Relaxed crystal structures

Ba2Au7In12 (P-6), relaxed in r2SCAN:
{"group": "P-6", "cell": {"a": 11.39, "c": 4.504}, "sites": [["Ba", "1a", 0, 0, 0], ["Ba", "1d", "1/3", "2/3", 0.5], ["Au", "1e", "2/3", "1/3", 0], ["Au", "3j", 0.0716, 0.4516, 0], ["Au", "3k", 0.2568, 0.2237, 0.5], ["In", "3j", 0.107, 0.7141, 0], ["In", "3j", 0.3854, 0.1811, 0], ["In", "3k", 0.0427, 0.279, 0.5], ["In", "3k", 0.539, 0.4324, 0.5]]}

Nd11Au4In9 (Cmmm), relaxed in r2SCAN:
{"group": "Cmmm", "cell": {"a": 15.007, "b": 22.648, "c": 3.86}, "sites": [["Nd", "2a", 0, 0, 0], ["Nd", "4g", 0.3039, 0, 0], ["Nd", "4i", 0, 0.1626, 0], ["Nd", "4i", 0, 0.3702, 0], ["Nd", "8p", 0.2391, 0.1737, 0], ["Au", "8q", 0.1521, 0.3997, 0.5], ["In", "2c", 0.5, 0, 0.5], ["In", "8q", 0.1034, 0.2634, 0.5], ["In", "8q", 0.1431, 0.0718, 0.5]]}

Sr2Au3In4 (P-62m), relaxed in r2SCAN:
{"group": "P-62m", "cell": {"a": 15.05, "c": 4.62}, "sites": [["Sr", "2c", "1/3", "2/3", 0], ["Sr", "3f", 0.4512, 0, 0], ["Sr", "3g", 0.8197, 0, 0.5], ["Au", "3f", 0.1798, 0, 0], ["Au", "3f", 0.6561, 0, 0], ["Au", "6k", 0.1712, 0.4903, 0.5], ["In", "1a", 0, 0, 0], ["In", "3g", 0.2791, 0, 0.5], ["In", "6j", 0.1839, 0.3826, 0], ["In", "6k", 0.1231, 0.6494, 0.5]]}

Sc2PdIn8 (P4/mmm), relaxed in r2SCAN:
{"group": "P4/mmm", "cell": {"a": 4.566, "c": 11.81}, "sites": [["Sc", "2g", 0, 0, 0.314], ["Pd", "1a", 0, 0, 0], ["In", "2e", 0, 0.5, 0.5], ["In", "2h", 0.5, 0.5, 0.3105], ["In", "4i", 0, 0.5, 0.1307]]}

BaAgIn2Sn (I4mm), relaxed in r2SCAN:
{"group": "I4mm", "cell": {"a": 4.792, "c": 12.408}, "sites": [["Ba", "2a", 0, 0, 0], ["Ag", "2a", 0, 0, 0.3849], ["In", "4b", 0, 0.5, 0.2609], ["Sn", "2a", 0, 0, 0.6095]]}
